Relaxed point defects in CuKS4Ir2 (P-3m1)

Each is one defect in a periodic cell, named by the atoms that it adds and removes. Nearby atoms may have rearranged, and its site needn't be the most stable one. Unless it was free, the lattice is the bulk crystal's, which may come from another functional.

S in place of one Ir atom (Cu7Ir13K7S29, charge -1), loosely relaxed in r2SCAN:
56
Lattice="7.3015 6.3233 0 -1.8254 9.485 0 0 0 13.3423" pbc="T T T"
S 1.82 3.343 2.008
S 7.143 6.275 1.998
S 1.971 9.383 1.984
S 0.01 6.308 2.093
S 3.698 6.344 2.121
S 5.44 9.493 2.109
S 3.654 12.7 2.093
Ir -0.003 4.244 3.235
Ir 3.66 4.249 3.237
Ir 1.857 7.364 3.226
Ir 3.641 10.55 3.222
Ir 5.47 13.712 3.224
Ir 5.468 7.397 3.267
S 1.832 5.257 4.41
S 5.512 5.29 4.422
S 3.624 8.465 4.413
S 0.01 10.58 4.369
S 5.463 11.613 4.411
S -0.216 2.289 4.502
S 0.032 8.131 4.482
S 2.004 11.728 4.454
K 1.806 3.13 6.712
K 0.019 6.154 6.738
K 3.653 6.326 6.65
K -1.768 9.484 6.683
K 1.793 9.51 6.696
K 5.33 9.546 6.746
K 3.741 12.734 6.726
S 3.632 4.173 8.895
S 1.794 7.39 8.892
S 5.511 7.381 8.872
S 5.532 13.689 8.946
S -0.03 4.166 8.962
S 0 10.526 9.011
S 3.615 10.589 8.95
Ir 1.818 5.261 10.026
Ir 5.487 5.263 9.997
Ir 3.65 8.435 9.999
Ir -0.018 2.092 10.124
Ir 0.018 8.41 10.135
Ir 1.826 11.601 10.137
Ir 5.471 11.59 10.106
S 3.678 6.33 11.129
S 1.816 3.216 11.226
S 0.036 6.28 11.215
S 7.247 6.286 11.225
S 1.895 9.452 11.226
S 5.427 9.455 11.21
S 3.659 12.706 11.214
Cu 1.777 3.768 13.289
Cu 0.212 6.081 13.328
Cu 6.651 6.06 13.287
Cu 3.892 6.411 13.293
Cu 2.431 9.139 13.282
Cu 5.132 9.261 13.333
Cu 3.665 13.081 13.325

S in place of one Ir atom (Cu7Ir13K7S29, charge -3), loosely relaxed in r2SCAN:
56
Lattice="7.3015 6.3233 0 -1.8254 9.485 0 0 0 13.3423" pbc="T T T"
S 1.839 3.311 2.012
S 7.196 6.249 2.041
S 1.894 9.367 2.034
S 0.034 6.322 2.087
S 3.594 6.3 2.072
S 5.438 9.458 2.055
S 3.659 12.687 2.091
Ir -0.033 4.218 3.201
Ir 3.66 4.227 3.238
Ir 5.428 7.369 3.208
Ir 3.671 10.519 3.204
Ir 5.469 13.683 3.243
Ir 1.834 7.326 3.273
S 1.815 5.204 4.411
S 5.494 5.288 4.398
S 3.637 8.438 4.39
S 5.466 11.568 4.377
S 1.701 1.596 4.518
S -0.315 2.244 4.478
S 2.155 11.725 4.517
S 0.001 8.008 4.625
K 1.716 9.538 6.53
K 3.633 6.327 6.576
K -1.728 9.502 6.577
K 5.282 9.537 6.728
K 3.831 12.786 6.71
K 1.822 3.22 6.846
K 0.018 6.076 6.772
S 3.684 4.186 8.896
S 1.805 7.413 8.855
S 5.522 7.368 8.867
S 3.612 10.598 8.936
S -0.062 4.149 8.97
S 0.013 10.533 9.009
S 5.547 13.71 8.962
Ir 1.821 5.262 9.971
Ir 5.501 5.267 10.023
Ir 3.655 8.439 9.99
Ir -0.004 2.09 10.134
Ir 0.035 8.42 10.132
Ir 1.84 11.613 10.144
Ir 5.473 11.599 10.11
S 3.636 6.324 11.107
S 1.837 3.237 11.235
S 0.078 6.291 11.221
S 1.906 9.446 11.237
S 5.432 9.461 11.196
S 3.671 12.709 11.231
S 5.455 15.767 11.247
Cu 1.918 3.91 13.309
Cu 6.847 5.992 13.323
Cu 0.602 6.147 13.336
Cu 3.306 6.196 13.259
Cu 2.304 9.052 13.323
Cu 5.17 9.325 13.296
Cu 3.671 13.095 13.335

S in place of one Ir atom (Cu7Ir13K7S29, charge +2, atomic moments summing to 0.8 μB), loosely relaxed in r2SCAN:
56
Lattice="7.3015 6.3233 0 -1.8254 9.485 0 0 0 13.3423" pbc="T T T"
Cu 0.057 6.203 0.018
Cu 3.858 6.438 0.007
Cu 5.235 9.33 0.014
Cu 3.713 12.899 0.01
S 7.067 6.22 2.029
S 2.052 9.37 2.01
S 1.817 3.405 2.051
S -0.004 6.324 2.146
S 3.658 12.673 2.14
S 3.671 6.352 2.182
S 5.464 9.486 2.155
S 0.009 10.571 3.102
Ir 0.015 4.219 3.277
Ir 3.645 4.228 3.262
Ir 1.83 7.41 3.268
Ir 5.49 7.389 3.303
Ir 3.64 10.542 3.26
Ir 5.477 13.723 3.273
S 0.009 8.49 4.342
S 1.769 11.578 4.321
S 0.052 2.099 4.352
S 5.472 11.606 4.443
S 1.826 5.29 4.451
S 5.481 5.262 4.461
S 3.648 8.459 4.458
K 0.004 6.324 6.715
K 5.482 9.491 6.726
K 3.643 12.652 6.742
K 1.811 3.156 6.764
K 3.651 6.328 6.764
K -1.807 9.466 6.755
K 1.827 9.498 6.769
S 3.636 4.192 8.95
S 5.499 7.388 8.926
S -0.016 4.209 8.98
S 1.796 7.376 8.956
S 0.001 10.526 9.004
S 3.645 10.563 8.963
S 5.505 13.682 8.97
Ir 5.487 5.269 10.049
Ir -0.005 2.103 10.128
Ir 1.819 5.26 10.094
Ir 0.005 8.415 10.147
Ir 3.648 8.434 10.053
Ir 1.828 11.6 10.136
Ir 5.471 11.592 10.127
S 1.821 3.181 11.231
S 0.014 6.299 11.24
S 3.681 6.338 11.192
S 7.262 6.309 11.226
S 1.872 9.473 11.223
S 5.444 9.463 11.228
S 3.659 12.689 11.227
Cu 1.749 3.555 13.308
Cu 6.716 6.074 13.286
Cu 2.388 9.222 13.277

S in place of one Ir atom (Cu7Ir13K7S29, charge -2, atomic moments summing to 0.7 μB), loosely relaxed in r2SCAN:
56
Lattice="7.3015 6.3233 0 -1.8254 9.485 0 0 0 13.3423" pbc="T T T"
S 1.845 3.34 1.992
S 7.183 6.25 2.022
S 1.914 9.372 2.025
S 0.034 6.312 2.097
S 3.614 6.301 2.099
S 5.437 9.47 2.067
S 3.657 12.685 2.097
Ir -0.012 4.218 3.205
Ir 3.658 4.227 3.247
Ir 5.438 7.374 3.211
Ir 3.664 10.528 3.212
Ir 5.471 13.693 3.24
Ir 1.837 7.34 3.273
S 1.817 5.215 4.419
S 5.503 5.29 4.407
S 3.64 8.446 4.4
S 5.477 11.573 4.388
S -0.293 2.243 4.482
S -0.142 10.884 4.456
S 2.113 11.713 4.509
S 0.007 8.081 4.566
K 3.645 6.324 6.606
K 1.754 9.533 6.6
K -1.752 9.485 6.656
K 5.303 9.537 6.742
K 3.808 12.761 6.709
K 1.823 3.184 6.77
K 0.017 6.125 6.752
S 3.673 4.179 8.888
S 1.806 7.41 8.859
S 5.519 7.376 8.883
S 3.621 10.599 8.95
S -0.05 4.156 8.958
S 0.008 10.538 9.007
S 5.537 13.699 8.96
Ir 1.825 5.265 9.973
Ir 5.498 5.266 10.023
Ir 3.651 8.442 9.997
Ir -0.007 2.096 10.135
Ir 0.03 8.418 10.123
Ir 1.836 11.612 10.138
Ir 5.478 11.596 10.116
S 3.634 6.325 11.113
S 1.837 3.241 11.225
S 0.08 6.293 11.216
S 1.894 9.45 11.229
S 5.43 9.463 11.205
S 3.668 12.706 11.228
S 5.454 15.768 11.233
Cu 1.916 3.911 13.289
Cu 6.844 5.99 13.304
Cu 0.551 6.151 13.336
Cu 3.342 6.242 13.275
Cu 2.304 9.069 13.309
Cu 5.148 9.338 13.308
Cu 3.673 13.071 13.336

K in place of one S atom (Cu7Ir14K8S27, charge +1), loosely relaxed in r2SCAN:
56
Lattice="7.3015 6.3233 0 -1.8254 9.485 0 0 0 13.3423" pbc="T T T"
Cu 2.27 3.69 0.03
Cu 3.471 6.178 0.01
Cu 2.1 9.611 0.016
Cu 4.85 9.962 0.031
Cu 3.611 12.487 0.007
Cu 5.457 14.381 0.343
K -0.039 1.66 0.371
S 1.856 3.337 2.131
S 3.647 6.417 2.129
S 0.04 6.452 2.095
S 1.851 9.606 2.139
S 5.407 9.669 2.124
S 3.604 12.742 2.129
Ir 5.479 13.939 3.064
Ir -0.005 4.37 3.234
Ir 3.653 4.34 3.297
Ir 1.839 7.5 3.25
Ir 5.489 7.479 3.253
Ir -0.018 10.636 3.255
Ir 3.636 10.67 3.319
S -0.002 2.192 4.347
S 5.562 5.417 4.316
S -0.057 8.557 4.3
S 1.821 5.394 4.43
S 3.671 8.522 4.385
S 1.776 11.707 4.401
S 5.499 11.793 4.357
K 5.485 9.502 6.642
K 0.021 0.023 6.695
K 1.806 3.167 6.696
K 3.733 6.343 6.712
K 1.756 9.49 6.673
K 3.659 12.657 6.66
K 0.005 6.27 6.753
S 3.672 4.134 8.939
S 1.826 7.311 8.936
S 3.642 10.427 8.931
S -0.011 4.008 9.038
S 5.484 13.621 8.975
S 5.55 7.292 9.078
S -0.071 10.453 9.077
Ir 1.83 5.163 10.076
Ir 3.655 8.337 10.122
Ir 1.831 11.492 10.108
Ir 5.472 11.476 10.095
Ir 5.494 5.147 10.157
Ir -0.007 8.309 10.16
Ir 0.006 1.995 10.309
S 0.016 6.191 11.207
S 3.63 6.212 11.225
S 1.856 9.401 11.242
S 3.657 12.513 11.21
S 1.926 3.137 11.307
S 5.385 9.445 11.328
S 5.487 15.477 11.49
Cu 0.062 6.311 13.326

K in place of one S atom (Cu7Ir14K8S27, charge +3), loosely relaxed in r2SCAN:
56
Lattice="7.3015 6.3233 0 -1.8254 9.485 0 0 0 13.3423" pbc="T T T"
Cu 2.256 3.643 0.02
Cu 3.532 6.171 0.006
Cu 0.036 6.296 0.002
Cu 2.101 9.645 0.019
Cu 4.883 9.928 0.037
Cu 3.587 12.444 0.011
K -0.037 1.549 0.393
S 1.849 3.328 2.118
S 3.648 6.402 2.13
S 0.031 6.452 2.118
S 1.853 9.614 2.141
S 5.398 9.654 2.133
S 3.627 12.737 2.142
Ir 5.488 13.844 3.211
Ir 3.649 4.32 3.312
Ir -0.017 4.358 3.253
Ir 1.849 7.502 3.26
Ir 5.459 7.499 3.296
Ir 0.023 10.657 3.269
Ir 3.642 10.668 3.355
S 0.004 2.195 4.34
S 5.535 5.409 4.314
S -0.022 8.566 4.334
S 1.82 5.387 4.425
S 3.66 8.521 4.376
S 1.791 11.709 4.411
S 5.506 11.768 4.353
K 0.014 0.023 6.709
K 1.806 3.172 6.727
K 3.713 6.329 6.737
K 1.768 9.503 6.741
K 5.488 9.488 6.694
K 3.658 12.666 6.692
K 0.019 6.292 6.763
S -0.01 4.049 9.041
S 3.661 4.144 8.959
S 1.84 7.316 8.951
S 3.646 10.462 8.954
S 5.486 13.632 8.97
S 5.532 7.323 9.07
S -0.063 10.475 9.067
Ir 1.833 5.185 10.087
Ir 5.49 5.179 10.125
Ir 0.001 8.328 10.144
Ir 3.651 8.365 10.122
Ir 1.826 11.512 10.118
Ir 5.476 11.505 10.1
Ir -0.002 2.019 10.29
S 0.012 6.222 11.219
S 3.64 6.235 11.222
S 1.847 9.427 11.248
S 3.662 12.543 11.21
S 1.907 3.147 11.296
S 5.391 9.471 11.323
S 5.479 15.54 11.378
Cu 5.408 14.187 13.196

K in place of one S atom (Cu7Ir14K8S27, charge +2, atomic moments summing to 0.8 μB), loosely relaxed in r2SCAN:
56
Lattice="7.3015 6.3233 0 -1.8254 9.485 0 0 0 13.3423" pbc="T T T"
Cu 2.276 3.691 0.021
Cu 3.473 6.187 0.011
Cu 2.106 9.625 0.01
Cu 4.853 9.959 0.025
Cu 5.473 14.331 0.311
K -0.041 1.659 0.357
S 1.849 3.349 2.119
S 3.641 6.419 2.131
S 0.055 6.46 2.089
S 1.859 9.618 2.132
S 5.398 9.679 2.119
S 3.6 12.746 2.117
Ir 5.483 13.917 3.075
Ir -0.016 4.38 3.237
Ir 0.008 10.656 3.247
Ir 3.649 4.335 3.302
Ir 1.844 7.514 3.254
Ir 5.469 7.503 3.265
Ir 3.638 10.686 3.335
S 0.004 2.204 4.331
S 5.556 5.421 4.29
S -0.052 8.571 4.294
S 5.5 11.806 4.334
S 1.818 5.399 4.425
S 3.668 8.535 4.376
S 1.776 11.713 4.401
K 0.013 0.019 6.706
K 1.806 3.16 6.722
K 3.724 6.337 6.727
K 1.749 9.484 6.701
K 5.491 9.489 6.669
K 3.661 12.657 6.677
K 0.002 6.267 6.766
S 3.676 4.13 8.943
S 1.824 7.302 8.943
S 3.641 10.428 8.935
S -0.009 4.005 9.038
S 5.481 13.619 8.985
S 5.546 7.288 9.085
S -0.073 10.445 9.083
Ir 1.833 5.155 10.075
Ir 3.65 8.334 10.117
Ir 1.829 11.491 10.109
Ir 5.475 11.47 10.093
Ir 5.488 5.147 10.162
Ir -0.004 8.301 10.168
Ir 0.002 1.992 10.31
S 0.02 6.182 11.206
S 3.624 6.213 11.228
S 1.854 9.404 11.241
S 3.66 12.507 11.204
S 1.923 3.13 11.305
S 5.382 9.441 11.323
S 5.483 15.476 11.483
Cu 0.082 6.3 13.323
Cu 3.605 12.47 13.34

Cu in place of one S atom (Cu8Ir14K7S27, charge +1), loosely relaxed in r2SCAN:
56
Lattice="7.3015 6.3233 0 -1.8254 9.485 0 0 0 13.3423" pbc="T T T"
Cu 1.859 3.289 0.019
Cu 1.859 9.509 -0.001
Cu 0.007 0.179 1.821
S 1.797 3.248 2.138
S 0.013 6.422 2.121
S 3.659 6.399 2.121
S 1.817 9.564 2.124
S 5.478 9.583 2.119
S 3.632 12.739 2.119
Ir 1.842 7.471 3.249
Ir 5.503 7.45 3.249
Ir 5.475 13.874 3.184
Ir -0.013 4.32 3.259
Ir 3.64 4.299 3.256
Ir -0.031 10.606 3.265
Ir 3.654 10.627 3.253
S -0.004 2.182 4.39
S 1.831 5.36 4.412
S 5.5 5.372 4.359
S -0.015 8.516 4.367
S 3.664 8.516 4.37
S 1.81 11.674 4.368
S 5.471 11.738 4.351
K 0.009 0.052 6.681
K 1.827 3.2 6.671
K 0.004 6.342 6.697
K 3.686 6.372 6.692
K 1.795 9.521 6.676
K 5.473 9.551 6.668
K 3.635 12.698 6.67
S 3.645 4.222 8.946
S 1.825 7.384 8.931
S 3.634 10.541 8.93
S 5.475 13.713 8.919
S 0.006 4.175 8.967
S 5.504 7.392 8.974
S -0.017 10.554 8.984
Ir 1.831 5.268 10.097
Ir 5.489 5.268 10.097
Ir -0.013 8.429 10.098
Ir 3.654 8.436 10.089
Ir 1.823 11.597 10.111
Ir 5.475 11.595 10.067
Ir 0.007 2.11 10.167
S 1.85 3.187 11.247
S -0.016 6.326 11.199
S 3.659 6.331 11.212
S 1.832 9.48 11.215
S 5.459 9.511 11.224
S 3.681 12.651 11.201
S 5.481 15.735 11.3
Cu 5.457 14.583 13.207
Cu 3.654 6.335 13.339
Cu -0.089 6.396 13.333
Cu 5.394 9.63 13.339
Cu 3.75 12.679 13.337

Cu in place of one S atom (Cu8Ir14K7S27, charge -1), loosely relaxed in r2SCAN:
56
Lattice="7.3015 6.3233 0 -1.8254 9.485 0 0 0 13.3423" pbc="T T T"
Cu 1.543 2.82 0.037
Cu 3.777 6.184 0.01
Cu 6.145 9.079 0.045
Cu 1.157 9.704 0.004
Cu 3.542 12.866 0.002
Cu 0.04 0.133 1.875
S -0.025 6.412 2.129
S 3.675 6.365 2.141
S 5.519 9.497 2.098
S 1.731 9.568 2.109
S 3.631 12.776 2.132
S 1.823 3.211 2.171
Ir 3.643 10.613 3.207
Ir -0.014 4.28 3.277
Ir 3.643 4.282 3.312
Ir 5.506 7.416 3.337
Ir 1.813 7.454 3.251
Ir 5.462 13.858 3.289
Ir -0.022 10.604 3.375
S 3.647 8.526 4.341
S 1.815 5.354 4.428
S -0.01 8.488 4.424
S 1.838 11.647 4.4
S 5.451 11.637 4.374
S -0.021 2.18 4.454
S 5.503 5.34 4.45
K 1.809 3.196 6.64
K 3.666 6.348 6.635
K -0.001 0.03 6.708
K 0.001 6.342 6.667
K 1.848 9.494 6.667
K 5.456 9.522 6.683
K 3.632 12.641 6.682
S -0.015 4.221 8.941
S 3.609 4.172 8.907
S 1.88 7.361 8.935
S 5.434 7.38 8.92
S 0.028 10.528 8.877
S 5.467 13.63 8.885
S 3.662 10.495 8.992
Ir 0.004 2.075 10.026
Ir 5.467 5.229 10.011
Ir 0.006 8.405 10.009
Ir 1.828 5.241 10.088
Ir 1.815 11.558 10.088
Ir 5.482 11.566 10.131
Ir 3.664 8.406 10.156
S 5.475 15.733 11.089
S 1.818 3.132 11.221
S 0.018 6.333 11.208
S 3.681 6.26 11.214
S 3.635 12.653 11.219
S 5.552 9.43 11.283
S 1.758 9.471 11.255
Cu 0.345 0.81 13.019
Cu 0.02 6.441 13.339

Cu in place of one S atom (Cu8Ir14K7S27, charge -2, atomic moments summing to 0.7 μB), loosely relaxed in r2SCAN:
56
Lattice="7.3015 6.3233 0 -1.8254 9.485 0 0 0 13.3423" pbc="T T T"
Cu 3.901 6.233 -0.001
Cu 0.002 6.503 0.001
Cu 0.876 9.761 0.044
Cu 1.503 2.696 0.058
Cu 6.068 8.98 0.062
Cu 0.072 0.19 1.897
S 0.01 6.407 2.132
S 3.698 6.391 2.13
S 5.513 9.517 2.111
S 1.772 9.569 2.104
S 3.68 12.78 2.126
S 1.854 3.194 2.169
Ir 1.844 7.455 3.25
Ir 3.67 10.619 3.218
Ir 0.012 4.269 3.275
Ir 3.687 4.297 3.294
Ir 5.504 7.44 3.313
Ir 5.523 13.858 3.291
Ir 0.038 10.587 3.4
S 0 2.161 4.444
S 1.846 5.343 4.415
S 5.543 5.357 4.428
S 0.03 8.482 4.437
S 3.621 8.555 4.401
S 5.486 11.646 4.384
S 1.883 11.682 4.416
K 1.804 3.184 6.616
K 3.675 6.354 6.604
K 0.014 0.026 6.69
K 0.028 6.334 6.656
K 1.833 9.522 6.685
K 5.458 9.527 6.663
K 3.647 12.661 6.671
S -0.022 4.219 8.943
S 3.577 4.158 8.897
S 1.872 7.356 8.931
S 5.423 7.382 8.899
S 0.012 10.528 8.886
S 5.466 13.622 8.864
S 3.642 10.496 8.997
Ir -0.013 2.077 10.024
Ir 5.452 5.223 9.979
Ir -0.006 8.398 10.005
Ir 1.814 5.234 10.099
Ir 1.791 11.554 10.102
Ir 5.471 11.561 10.127
Ir 3.646 8.403 10.151
S 5.446 15.722 11.064
S 1.791 3.123 11.245
S 0.002 6.337 11.214
S 3.688 6.256 11.208
S 3.626 12.658 11.211
S 5.526 9.423 11.289
S 1.731 9.467 11.294
Cu 0.241 0.731 13.016
Cu 3.585 12.889 13.34

Cu in place of one Ir atom (Cu8Ir13K7S28, charge -2), loosely relaxed in r2SCAN:
56
Lattice="7.3015 6.3233 0 -1.8254 9.485 0 0 0 13.3423" pbc="T T T"
Cu 0.199 6.097 0.001
Cu 5.199 9.305 0.002
Cu 3.634 13.057 0.003
S 1.818 3.246 2.079
S -0.004 6.305 2.118
S 3.663 6.31 2.144
S 7.175 6.279 2.053
S 1.913 9.431 2.053
S 5.453 9.473 2.134
S 3.632 12.669 2.129
Ir 1.832 7.378 3.241
Ir 5.455 13.703 3.246
Ir 0.004 4.224 3.259
Ir 3.645 4.224 3.272
Ir 5.46 7.372 3.276
Ir 3.647 10.528 3.256
Cu -0.013 10.556 3.538
S 1.825 5.276 4.42
S 5.482 5.27 4.429
S 0.009 8.378 4.438
S 3.63 8.434 4.418
S 5.467 11.602 4.416
S -0.07 2.161 4.491
S 1.889 11.629 4.484
K 1.809 3.145 6.617
K 0.008 6.264 6.629
K -1.784 9.493 6.606
K 1.8 9.51 6.63
K 5.398 9.525 6.643
K 3.656 6.325 6.652
K 3.71 12.689 6.672
S -0.023 4.191 8.94
S 3.635 4.179 8.887
S 1.798 7.396 8.903
S 5.513 7.39 8.88
S 3.635 10.57 8.941
S 5.528 13.698 8.938
S -0.003 10.536 8.983
Ir 1.825 5.264 10.035
Ir 5.485 5.268 10.009
Ir 3.658 8.434 10.027
Ir -0.009 2.104 10.119
Ir 0.016 8.428 10.134
Ir 1.83 11.603 10.12
Ir 5.478 11.597 10.102
S 1.83 3.215 11.234
S 0.04 6.292 11.22
S 3.677 6.317 11.158
S 7.251 6.299 11.235
S 1.893 9.47 11.234
S 5.443 9.469 11.217
S 3.657 12.704 11.218
Cu 1.822 3.668 13.338
Cu 6.705 6.072 13.324
Cu 3.867 6.246 13.327
Cu 2.313 9.26 13.325

Ir in place of one S atom (Cu7Ir15K7S27, charge +1, atomic moments summing to 1.9 μB), loosely relaxed in r2SCAN:
56
Lattice="7.3015 6.3233 0 -1.8254 9.485 0 0 0 13.3423" pbc="T T T"
S 1.829 3.152 2.125
S 0.014 6.349 2.117
S 3.634 6.346 2.108
Ir -1.771 9.518 2.103
S 1.801 9.524 2.135
S 5.466 9.531 2.105
S 3.652 12.658 2.115
Ir 0.001 4.237 3.236
Ir 3.659 4.243 3.234
Ir 5.465 7.419 3.204
Ir 5.491 13.711 3.247
Ir 1.83 7.403 3.25
Ir 0.01 10.569 3.316
Ir 3.658 10.562 3.254
S -0.028 2.156 4.412
S 1.835 5.289 4.381
S 5.48 5.306 4.37
S 0.012 8.427 4.431
S 3.641 8.473 4.416
S 5.491 11.578 4.414
S 1.868 11.653 4.435
K 1.817 3.216 6.674
K 0.011 6.337 6.7
K 3.655 6.327 6.654
K 7.281 6.356 6.689
K 1.827 9.501 6.702
K 5.463 9.511 6.738
K 3.648 12.672 6.706
S -0.006 4.267 8.944
S 1.847 7.375 8.937
S 5.431 7.399 8.933
S -0.003 10.584 8.877
S 3.636 10.555 8.95
S 5.443 13.71 8.906
S 3.624 4.248 8.957
Ir -0.01 2.134 10.038
Ir -0.014 8.458 10.006
Ir 1.817 5.297 10.123
Ir 5.459 5.292 10.085
Ir 3.641 8.453 10.114
Ir 1.801 11.616 10.076
Ir 5.459 11.626 10.09
S 0.028 0.038 11.116
S 1.803 3.143 11.211
S 3.654 6.35 11.228
S -0.023 6.396 11.204
S 1.762 9.518 11.203
S 5.489 9.513 11.206
S 3.638 12.672 11.212
Cu -1.234 9.703 13.172
Cu 1.798 2.823 13.34
Cu 3.671 6.345 13.34
Cu -0.086 6.558 13.336
Cu 5.52 9.498 13.33
Cu 1.457 9.618 13.339
Cu 3.686 12.667 13.337

Ir in place of one S atom (Cu7Ir15K7S27, charge +3), loosely relaxed in r2SCAN:
56
Lattice="7.3015 6.3233 0 -1.8254 9.485 0 0 0 13.3423" pbc="T T T"
Cu 3.898 6.299 0.007
Cu 1.48 9.622 0.004
Cu 1.546 2.537 0.104
Cu 6.103 8.714 0.079
Ir 0.031 0.595 1.741
S 5.505 9.705 2.044
S 3.618 12.866 2.037
S 1.81 3.36 2.104
S 0.032 6.543 2.082
S 3.649 6.51 2.093
S 1.806 9.676 2.097
Ir 5.467 13.939 3.081
Ir -0.002 4.44 3.182
Ir 3.661 4.42 3.223
Ir 1.832 7.585 3.217
Ir 5.472 7.603 3.167
Ir 0.004 10.753 3.235
Ir 3.654 10.766 3.153
S 5.517 5.498 4.255
S -0.042 8.621 4.286
S 5.462 11.847 4.288
S -0.012 2.316 4.359
S 1.827 5.469 4.356
S 3.656 8.681 4.364
S 1.865 11.801 4.362
K 3.699 6.386 6.638
K 1.808 3.227 6.676
K 0.018 6.362 6.662
K 7.277 6.358 6.687
K 1.792 9.513 6.689
K 5.487 9.584 6.714
K 3.641 12.701 6.685
S 3.609 4.14 8.971
S 1.859 7.267 9
S 5.469 7.34 9.016
S 3.645 10.447 9.023
S -0.033 10.483 8.977
S 5.481 13.563 8.951
S 0.007 4.104 9.069
Ir 5.47 5.172 10.081
Ir -0.001 8.331 10.092
Ir 1.799 11.508 10.122
Ir 0 2.009 10.233
Ir 1.83 5.173 10.18
Ir 3.642 8.351 10.193
Ir 5.478 11.491 10.175
S 3.697 6.226 11.25
S -0.003 6.261 11.239
S 1.762 9.427 11.25
S 3.641 12.585 11.197
S 5.467 15.63 11.228
S 1.829 3.031 11.34
S 5.464 9.377 11.356
Cu -0.049 6.61 13.32
Cu 3.595 12.915 13.277
Cu 5.412 14.791 13.298

Ir in place of one S atom (Cu7Ir15K7S27, charge -1), loosely relaxed in r2SCAN:
56
Lattice="7.3015 6.3233 0 -1.8254 9.485 0 0 0 13.3423" pbc="T T T"
Cu 1.536 2.478 0.034
Cu 3.977 6.368 0.012
Cu -0.224 6.701 0.008
Cu 5.774 9.095 0.002
Cu 1.105 9.583 0.02
Cu 3.789 12.877 0.002
Ir 0.047 0.041 2.113
S 1.833 3.114 2.125
S -0.005 6.338 2.116
S 3.673 6.363 2.122
S 1.767 9.523 2.121
S 5.501 9.463 2.11
S 3.682 12.67 2.116
Ir 0.014 4.205 3.242
Ir 3.68 4.24 3.233
Ir 1.818 7.404 3.241
Ir 3.665 10.543 3.221
Ir 5.461 7.414 3.3
Ir 5.501 13.682 3.289
Ir 0.045 10.577 3.386
S -0.007 2.136 4.443
S 1.844 5.28 4.371
S 5.497 5.279 4.398
S 0.011 8.424 4.434
S 3.593 8.493 4.44
S 5.482 11.519 4.435
S 1.929 11.657 4.441
K 1.83 3.185 6.619
K 0.024 6.316 6.628
K 3.656 6.312 6.603
K 0.004 0.01 6.661
K 1.818 9.497 6.681
K 5.471 9.482 6.718
K 3.668 12.657 6.708
S 5.424 7.38 8.894
S 0.034 10.56 8.868
S 5.473 13.658 8.883
S 3.595 4.2 8.964
S 0.015 4.272 8.953
S 1.869 7.334 8.955
S 3.641 10.526 8.979
Ir 0.002 2.109 9.991
Ir 5.473 5.26 10.031
Ir 0.005 8.429 9.998
Ir 3.657 8.42 10.129
Ir 1.803 11.578 10.114
Ir 5.475 11.602 10.113
Ir 1.824 5.265 10.165
S -1.805 9.496 11.056
S 3.713 6.312 11.239
S -0.025 6.389 11.233
S 5.531 9.445 11.225
S 3.658 12.679 11.224
S 1.778 3.086 11.261
S 1.752 9.476 11.257
Cu -1.609 9.655 13.162

Ir in place of one S atom (Cu7Ir15K7S27, charge -3), loosely relaxed in r2SCAN:
56
Lattice="7.3015 6.3233 0 -1.8254 9.485 0 0 0 13.3423" pbc="T T T"
Cu 5.98 8.63 0.032
Cu 1.278 2.223 0.054
Cu 4.709 6.292 0.06
Cu -0.609 7.311 0.113
Cu 0.717 9.545 0.062
Cu 4.132 13.591 0.056
Ir -1.669 9.464 1.995
S 1.869 3.147 2.053
S -0.002 6.337 2.075
S 3.679 6.311 2.082
S 5.518 9.416 2.063
S 1.842 9.484 2.056
S 3.685 12.648 2.073
Ir 0.031 4.172 3.217
Ir 3.691 4.214 3.23
Ir 1.839 7.384 3.236
Ir 3.686 10.517 3.204
Ir 5.463 7.344 3.27
Ir 0.076 10.573 3.255
Ir 5.47 13.654 3.299
S 0.02 2.079 4.376
S 1.842 5.259 4.356
S 5.507 5.252 4.403
S 0.016 8.448 4.411
S 3.642 8.454 4.425
S 5.519 11.497 4.431
S 1.939 11.615 4.453
K 1.795 3.167 6.582
K 0.043 6.34 6.596
K 3.639 6.283 6.593
K 7.289 6.316 6.684
K 1.87 9.462 6.71
K 5.511 9.499 6.701
K 3.651 12.647 6.707
S 5.376 7.415 8.854
S 0.037 10.575 8.854
S 5.47 13.62 8.872
S 3.515 4.192 8.98
S -0.005 4.324 9.005
S 1.863 7.332 9.007
S 3.645 10.55 9.039
Ir -0.024 2.131 9.971
Ir 5.435 5.26 9.956
Ir -0.015 8.437 10.001
Ir 1.797 5.28 10.234
Ir 3.647 8.426 10.168
Ir 1.777 11.593 10.15
Ir 5.463 11.631 10.192
S 7.252 6.332 10.953
S 1.733 3.081 11.305
S 3.757 6.312 11.307
S 5.532 9.416 11.292
S 1.726 9.481 11.309
S 3.645 12.755 11.302
S -0.065 6.466 11.362
Cu 7.242 6.358 13.06
